Relaxed surfaces of Al4C3 (R-3m)

Miller indices refer to the conventional cell with roughly a = 3.3 Å, c = 25.0 Å. A slab's termination, or an adsorbate's site, needn't be the most stable one. Unless it was free, the lattice is the bulk crystal's, which may come from another functional.

A (10-10) slab (32 Al and 24 C atoms), relaxed in r2SCAN with the first 28 atoms held:
56
Lattice="3.3372 0 0 0 24.9478 0 0 0 20.6636" pbc="T T F"
Al 0 9.31 8.887
C 0 11.224 8.887
Al 0 13.386 8.887
C 0 16.632 8.887
Al 0 19.878 8.887
C 0 22.039 8.887
Al 0 23.954 8.887
C 1.669 0 9.85
Al 1.669 3.246 9.85
C 1.669 5.407 9.85
Al 1.669 7.322 9.85
Al 1.669 17.626 9.85
C 1.669 19.54 9.85
Al 1.669 21.702 9.85
Al 0 0.994 10.813
C 0 2.908 10.813
Al 0 5.07 10.813
C 0 8.316 10.813
Al 0 11.562 10.813
C 0 13.723 10.813
Al 0 15.638 10.813
Al 1.669 9.31 11.777
C 1.669 11.224 11.777
Al 1.669 13.386 11.777
C 1.669 16.632 11.777
Al 1.669 19.878 11.777
C 1.669 22.039 11.777
Al 1.669 23.954 11.777
C 0 5.491 6.928
C 0 19.587 6.93
Al 0 3.536 6.999
Al 0 17.639 6.98
Al 0 21.507 6.958
Al 0 7.353 7.188
C 0 0.114 7.315
Al 1.669 1.022 7.648
C 1.669 2.992 7.785
Al 1.669 5.212 7.9
C 1.669 13.687 7.931
Al 1.669 15.619 7.886
C 1.669 8.283 8.024
Al 1.669 11.741 8.013
C 0 0.033 12.639
C 0 19.577 12.732
Al 0 21.523 12.65
Al 0 3.104 12.764
Al 0 17.645 12.777
C 0 5.324 12.878
Al 0 7.294 13.015
C 1.669 8.202 13.349
Al 1.669 0.963 13.476
C 1.669 2.825 13.735
Al 1.669 4.78 13.665
Al 1.669 11.757 13.706
C 1.669 13.677 13.734
Al 1.669 15.625 13.683

A (10-10) slab (32 Al and 24 C atoms), relaxed in r2SCAN with the first 28 atoms held:
56
Lattice="3.3372 0 0 0 24.9478 0 0 0 20.6636" pbc="T T F"
Al 0 3.536 5.749
C 0 5.491 5.678
Al 0 17.639 5.73
C 0 19.587 5.68
Al 0 21.507 5.708
Al 0 7.353 5.938
C 0 0.114 6.065
Al 1.669 1.022 6.398
C 1.669 2.992 6.535
Al 1.669 5.212 6.65
Al 1.669 15.619 6.636
C 1.669 13.687 6.681
C 1.669 8.283 6.774
Al 1.669 11.741 6.763
Al 0 9.31 7.637
C 0 11.224 7.637
Al 0 13.386 7.637
C 0 16.632 7.637
Al 0 19.878 7.637
C 0 22.039 7.637
Al 0 23.954 7.637
C 1.669 0 8.6
Al 1.669 3.246 8.6
C 1.669 5.407 8.6
Al 1.669 7.322 8.6
Al 1.669 17.626 8.6
C 1.669 19.54 8.6
Al 1.669 21.702 8.6
Al 0 0.967 9.452
C 0 2.905 9.514
C 0 8.363 9.474
Al 0 15.674 9.54
Al 0 5.065 9.628
Al 0 11.582 9.609
C 0 13.742 9.561
Al 1.669 9.273 10.496
Al 1.669 13.44 10.496
C 1.669 16.623 10.461
Al 1.669 23.954 10.546
C 1.669 11.264 10.597
Al 1.669 19.698 10.554
C 1.669 22.012 10.612
C 0 0.056 11.346
Al 0 21.434 11.394
Al 0 3.029 11.48
C 0 19.494 11.506
Al 0 17.586 11.552
C 0 5.317 11.656
Al 0 7.279 11.835
C 1.669 8.188 12.083
Al 1.669 0.945 12.201
Al 1.669 4.735 12.408
Al 1.669 15.653 12.428
C 1.669 2.798 12.461
Al 1.669 11.83 12.476
C 1.669 13.729 12.47

A (10-10) slab with H added as an adsorbate (64 Al, 48 C and 1 H atoms), relaxed in r2SCAN with the first 56 atoms held:
113
Lattice="6.6744 0 0 0 24.9478 0 0 0 20.6636" pbc="T T F"
Al 0 3.536 5.749
Al 3.337 3.536 5.749
C 0 5.491 5.678
C 3.337 5.491 5.678
Al 0 17.639 5.73
Al 3.337 17.639 5.73
C 0 19.587 5.68
C 3.337 19.587 5.68
Al 0 21.507 5.708
Al 3.337 21.507 5.708
Al 0 7.353 5.938
Al 3.337 7.353 5.938
C 0 0.114 6.065
C 3.337 0.114 6.065
Al 1.669 1.022 6.398
Al 5.006 1.022 6.398
C 1.669 2.992 6.535
C 5.006 2.992 6.535
Al 1.669 5.212 6.65
Al 5.006 5.212 6.65
Al 1.669 15.619 6.636
Al 5.006 15.619 6.636
C 1.669 13.687 6.681
C 5.006 13.687 6.681
C 1.669 8.283 6.774
C 5.006 8.283 6.774
Al 1.669 11.741 6.763
Al 5.006 11.741 6.763
Al 0 9.31 7.637
Al 3.337 9.31 7.637
C 0 11.224 7.637
C 3.337 11.224 7.637
Al 0 13.386 7.637
Al 3.337 13.386 7.637
C 0 16.632 7.637
C 3.337 16.632 7.637
Al 0 19.878 7.637
Al 3.337 19.878 7.637
C 0 22.039 7.637
C 3.337 22.039 7.637
Al 0 23.954 7.637
Al 3.337 23.954 7.637
C 1.669 0 8.6
C 5.006 0 8.6
Al 1.669 3.246 8.6
Al 5.006 3.246 8.6
C 1.669 5.407 8.6
C 5.006 5.407 8.6
Al 1.669 7.322 8.6
Al 5.006 7.322 8.6
Al 1.669 17.626 8.6
Al 5.006 17.626 8.6
C 1.669 19.54 8.6
C 5.006 19.54 8.6
Al 1.669 21.702 8.6
Al 5.006 21.702 8.6
Al 0 0.968 9.453
Al 3.337 0.968 9.453
C 0.001 2.905 9.511
C 3.337 2.905 9.511
C 0.002 8.357 9.489
C 3.335 8.357 9.489
Al 0 15.678 9.538
Al 3.337 15.678 9.538
Al 0.001 5.063 9.619
Al 3.336 5.063 9.619
Al 0.006 11.578 9.615
Al 3.331 11.578 9.615
C 0 13.744 9.561
C 3.337 13.744 9.561
Al 5.006 9.282 10.487
Al 5.006 13.441 10.492
Al 1.669 13.455 10.491
C 1.669 16.631 10.456
C 5.006 16.628 10.459
Al 1.669 23.96 10.547
Al 1.669 9.251 10.55
C 1.669 11.262 10.624
C 5.006 11.269 10.603
Al 1.669 19.706 10.553
Al 5.006 19.71 10.553
C 1.669 22.018 10.61
C 5.006 22.017 10.61
Al 5.006 23.96 10.55
C 0 0.062 11.346
C 3.338 0.062 11.346
Al 0.001 21.442 11.394
Al 3.337 21.442 11.394
Al 0.003 3.05 11.476
Al 3.335 3.05 11.476
Al 3.34 17.599 11.549
Al 6.672 17.599 11.549
C 0 19.504 11.505
C 3.338 19.504 11.505
C 0.01 5.322 11.635
C 3.327 5.322 11.635
Al 0.045 7.291 11.76
Al 3.292 7.291 11.76
C 5.006 8.126 12.027
Al 1.669 0.955 12.199
Al 5.006 0.965 12.195
C 1.669 8.248 12.227
Al 1.669 4.744 12.41
Al 5.006 4.764 12.386
Al 1.669 15.691 12.426
Al 5.006 15.67 12.42
C 1.669 2.807 12.465
C 5.006 2.82 12.453
Al 5.006 11.845 12.486
Al 1.669 11.88 12.485
C 5.006 13.745 12.465
C 1.669 13.771 12.463
H 1.669 8.734 13.205

A (10-10) slab (64 Al and 48 C atoms), relaxed in r2SCAN with the first 56 atoms held:
112
Lattice="6.6744 0 0 0 24.9478 0 0 0 20.6636" pbc="T T F"
Al 0 3.536 5.749
Al 3.337 3.536 5.749
C 0 5.491 5.678
C 3.337 5.491 5.678
Al 0 17.639 5.73
Al 3.337 17.639 5.73
C 0 19.587 5.68
C 3.337 19.587 5.68
Al 0 21.507 5.708
Al 3.337 21.507 5.708
Al 0 7.353 5.938
Al 3.337 7.353 5.938
C 0 0.114 6.065
C 3.337 0.114 6.065
Al 1.669 1.022 6.398
Al 5.006 1.022 6.398
C 1.669 2.992 6.535
C 5.006 2.992 6.535
Al 1.669 5.212 6.65
Al 5.006 5.212 6.65
Al 1.669 15.619 6.636
Al 5.006 15.619 6.636
C 1.669 13.687 6.681
C 5.006 13.687 6.681
C 1.669 8.283 6.774
C 5.006 8.283 6.774
Al 1.669 11.741 6.763
Al 5.006 11.741 6.763
Al 0 9.31 7.637
Al 3.337 9.31 7.637
C 0 11.224 7.637
C 3.337 11.224 7.637
Al 0 13.386 7.637
Al 3.337 13.386 7.637
C 0 16.632 7.637
C 3.337 16.632 7.637
Al 0 19.878 7.637
Al 3.337 19.878 7.637
C 0 22.039 7.637
C 3.337 22.039 7.637
Al 0 23.954 7.637
Al 3.337 23.954 7.637
C 1.669 0 8.6
C 5.006 0 8.6
Al 1.669 3.246 8.6
Al 5.006 3.246 8.6
C 1.669 5.407 8.6
C 5.006 5.407 8.6
Al 1.669 7.322 8.6
Al 5.006 7.322 8.6
Al 1.669 17.626 8.6
Al 5.006 17.626 8.6
C 1.669 19.54 8.6
C 5.006 19.54 8.6
Al 1.669 21.702 8.6
Al 5.006 21.702 8.6
Al 0 0.967 9.453
Al 3.337 0.967 9.453
C 0 2.906 9.515
C 3.337 2.906 9.515
C -0.001 8.362 9.472
C 3.338 8.362 9.472
Al 0 15.673 9.538
Al 3.337 15.673 9.538
Al 0 5.066 9.63
Al 3.337 5.066 9.63
Al 3.338 11.578 9.608
Al 6.674 11.578 9.608
C 0 13.741 9.563
C 3.337 13.741 9.563
Al 1.669 9.271 10.501
Al 5.006 9.268 10.496
Al 1.669 13.429 10.495
Al 5.006 13.44 10.494
C 1.669 16.621 10.463
C 5.006 16.623 10.459
Al 1.669 23.955 10.545
Al 5.006 23.955 10.546
C 1.669 11.262 10.59
C 5.006 11.261 10.603
Al 1.669 19.7 10.554
Al 5.006 19.698 10.554
C 1.669 22.012 10.612
C 5.006 22.013 10.612
C 0 0.057 11.346
C 3.337 0.057 11.346
Al 0 21.434 11.394
Al 3.338 21.434 11.394
Al 0.001 3.032 11.481
Al 3.337 3.032 11.481
C 0 19.494 11.506
C 3.337 19.494 11.506
Al 0.002 17.587 11.552
Al 3.335 17.587 11.552
C 0.002 5.319 11.658
C 3.335 5.319 11.658
Al 0.012 7.282 11.841
Al 3.325 7.282 11.841
C 1.669 8.209 12.104
C 5.006 8.171 12.076
Al 1.669 0.945 12.201
Al 5.006 0.947 12.2
Al 1.669 4.733 12.413
Al 5.006 4.739 12.408
Al 1.669 15.645 12.424
Al 5.006 15.661 12.428
C 1.669 2.797 12.463
C 5.006 2.801 12.46
Al 1.669 11.806 12.474
Al 5.006 11.834 12.48
C 1.669 13.715 12.472
C 5.006 13.736 12.468

A (10-10) slab (64 Al and 48 C atoms), relaxed in HSE06+D4 with the first 56 atoms held:
112
Lattice="6.6744 0 0 0 24.9478 0 0 0 20.6636" pbc="T T F"
Al 0 3.536 5.749
Al 3.337 3.536 5.749
C 0 5.491 5.678
C 3.337 5.491 5.678
Al 0 17.639 5.73
Al 3.337 17.639 5.73
C 0 19.587 5.68
C 3.337 19.587 5.68
Al 0 21.507 5.708
Al 3.337 21.507 5.708
Al 0 7.353 5.938
Al 3.337 7.353 5.938
C 0 0.114 6.065
C 3.337 0.114 6.065
Al 1.669 1.022 6.398
Al 5.006 1.022 6.398
C 1.669 2.992 6.535
C 5.006 2.992 6.535
Al 1.669 5.212 6.65
Al 5.006 5.212 6.65
Al 1.669 15.619 6.636
Al 5.006 15.619 6.636
C 1.669 13.687 6.681
C 5.006 13.687 6.681
C 1.669 8.283 6.774
C 5.006 8.283 6.774
Al 1.669 11.741 6.763
Al 5.006 11.741 6.763
Al 0 9.31 7.637
Al 3.337 9.31 7.637
C 0 11.224 7.637
C 3.337 11.224 7.637
Al 0 13.386 7.637
Al 3.337 13.386 7.637
C 0 16.632 7.637
C 3.337 16.632 7.637
Al 0 19.878 7.637
Al 3.337 19.878 7.637
C 0 22.039 7.637
C 3.337 22.039 7.637
Al 0 23.954 7.637
Al 3.337 23.954 7.637
C 1.669 0 8.6
C 5.006 0 8.6
Al 1.669 3.246 8.6
Al 5.006 3.246 8.6
C 1.669 5.407 8.6
C 5.006 5.407 8.6
Al 1.669 7.322 8.6
Al 5.006 7.322 8.6
Al 1.669 17.626 8.6
Al 5.006 17.626 8.6
C 1.669 19.54 8.6
C 5.006 19.54 8.6
Al 1.669 21.702 8.6
Al 5.006 21.702 8.6
Al 0 0.973 9.439
Al 3.337 0.973 9.439
C 0 2.902 9.486
C 3.337 2.902 9.486
C 0 8.363 9.494
C 3.337 8.363 9.494
Al 0 15.688 9.506
Al 3.337 15.688 9.506
Al 0 5.045 9.593
Al 3.337 5.045 9.593
Al 0 11.637 9.599
Al 3.337 11.637 9.599
C 0 13.76 9.551
C 3.337 13.76 9.551
Al 1.669 9.353 10.438
Al 5.006 9.353 10.438
C 1.669 16.633 10.437
C 5.006 16.633 10.437
Al 1.669 13.492 10.475
Al 5.006 13.492 10.475
Al 1.669 19.705 10.539
Al 5.006 19.705 10.539
Al 1.669 23.959 10.516
Al 5.006 23.959 10.516
C 1.669 11.307 10.581
C 5.006 11.307 10.581
C 1.669 22.022 10.597
C 5.006 22.022 10.597
C 0 0.058 11.316
C 3.337 0.058 11.316
Al 0 3.019 11.443
Al 3.337 3.019 11.443
Al 0 21.44 11.36
Al 3.337 21.44 11.36
Al 0 17.604 11.505
Al 3.337 17.604 11.505
C 0 19.507 11.484
C 3.337 19.507 11.484
C 0 5.306 11.608
C 3.337 5.306 11.608
Al 0 7.252 11.66
Al 3.337 7.252 11.66
C 1.669 8.169 11.945
C 5.006 8.169 11.945
Al 1.669 0.95 12.153
Al 5.006 0.95 12.153
Al 1.669 4.722 12.338
Al 5.006 4.722 12.338
C 1.669 2.795 12.415
C 5.006 2.795 12.415
Al 1.669 15.698 12.386
Al 5.006 15.698 12.386
Al 1.669 11.888 12.451
Al 5.006 11.888 12.451
C 1.669 13.777 12.453
C 5.006 13.777 12.453

A (10-10) slab with H added as an adsorbate (64 Al, 48 C and 1 H atoms), relaxed in HSE06+D4 with the first 56 atoms held:
113
Lattice="6.6744 0 0 0 24.9478 0 0 0 20.6636" pbc="T T F"
Al 0 3.536 5.749
Al 3.337 3.536 5.749
C 0 5.491 5.678
C 3.337 5.491 5.678
Al 0 17.639 5.73
Al 3.337 17.639 5.73
C 0 19.587 5.68
C 3.337 19.587 5.68
Al 0 21.507 5.708
Al 3.337 21.507 5.708
Al 0 7.353 5.938
Al 3.337 7.353 5.938
C 0 0.114 6.065
C 3.337 0.114 6.065
Al 1.669 1.022 6.398
Al 5.006 1.022 6.398
C 1.669 2.992 6.535
C 5.006 2.992 6.535
Al 1.669 5.212 6.65
Al 5.006 5.212 6.65
Al 1.669 15.619 6.636
Al 5.006 15.619 6.636
C 1.669 13.687 6.681
C 5.006 13.687 6.681
C 1.669 8.283 6.774
C 5.006 8.283 6.774
Al 1.669 11.741 6.763
Al 5.006 11.741 6.763
Al 0 9.31 7.637
Al 3.337 9.31 7.637
C 0 11.224 7.637
C 3.337 11.224 7.637
Al 0 13.386 7.637
Al 3.337 13.386 7.637
C 0 16.632 7.637
C 3.337 16.632 7.637
Al 0 19.878 7.637
Al 3.337 19.878 7.637
C 0 22.039 7.637
C 3.337 22.039 7.637
Al 0 23.954 7.637
Al 3.337 23.954 7.637
C 1.669 0 8.6
C 5.006 0 8.6
Al 1.669 3.246 8.6
Al 5.006 3.246 8.6
C 1.669 5.407 8.6
C 5.006 5.407 8.6
Al 1.669 7.322 8.6
Al 5.006 7.322 8.6
Al 1.669 17.626 8.6
Al 5.006 17.626 8.6
C 1.669 19.54 8.6
C 5.006 19.54 8.6
Al 1.669 21.702 8.6
Al 5.006 21.702 8.6
Al 0 0.976 9.441
Al 3.337 0.976 9.441
C 0.001 2.903 9.484
C 3.336 2.903 9.484
C 3.341 8.356 9.492
C 6.671 8.356 9.492
C 0.001 13.757 9.549
C 3.336 13.757 9.549
Al 0 15.687 9.508
Al 3.337 15.687 9.508
Al 0 5.058 9.589
Al 3.337 5.058 9.589
Al 0.007 11.606 9.602
Al 3.33 11.606 9.602
Al 5.006 9.33 10.426
C 1.669 16.631 10.437
C 5.006 16.632 10.436
Al 1.669 9.277 10.531
Al 1.669 13.489 10.466
Al 5.006 13.489 10.462
Al 1.669 19.706 10.539
Al 5.006 19.705 10.539
Al 1.669 23.965 10.524
Al 5.006 23.965 10.528
C 1.669 11.274 10.592
C 5.006 11.293 10.589
C 1.669 22.026 10.595
C 5.006 22.026 10.596
C 0 0.067 11.319
C 3.338 0.067 11.319
Al 0.004 3.054 11.439
Al 3.333 3.054 11.439
Al 0 21.443 11.357
Al 3.337 21.443 11.357
Al 0.002 17.607 11.507
Al 3.335 17.607 11.507
C 0 19.509 11.482
C 3.337 19.509 11.482
C 0.013 5.328 11.59
C 3.325 5.328 11.59
Al 0.073 7.29 11.644
Al 3.264 7.29 11.644
C 5.006 8.102 11.908
Al 1.669 0.97 12.147
Al 5.006 0.983 12.142
C 1.669 8.259 12.18
Al 1.669 4.746 12.345
Al 5.006 4.771 12.313
C 1.669 2.813 12.418
C 5.006 2.831 12.403
Al 1.669 11.899 12.428
Al 5.006 11.909 12.44
C 1.669 13.778 12.444
C 5.006 13.788 12.438
Al 1.669 15.7 12.384
Al 5.006 15.706 12.379
H 1.669 8.667 13.191
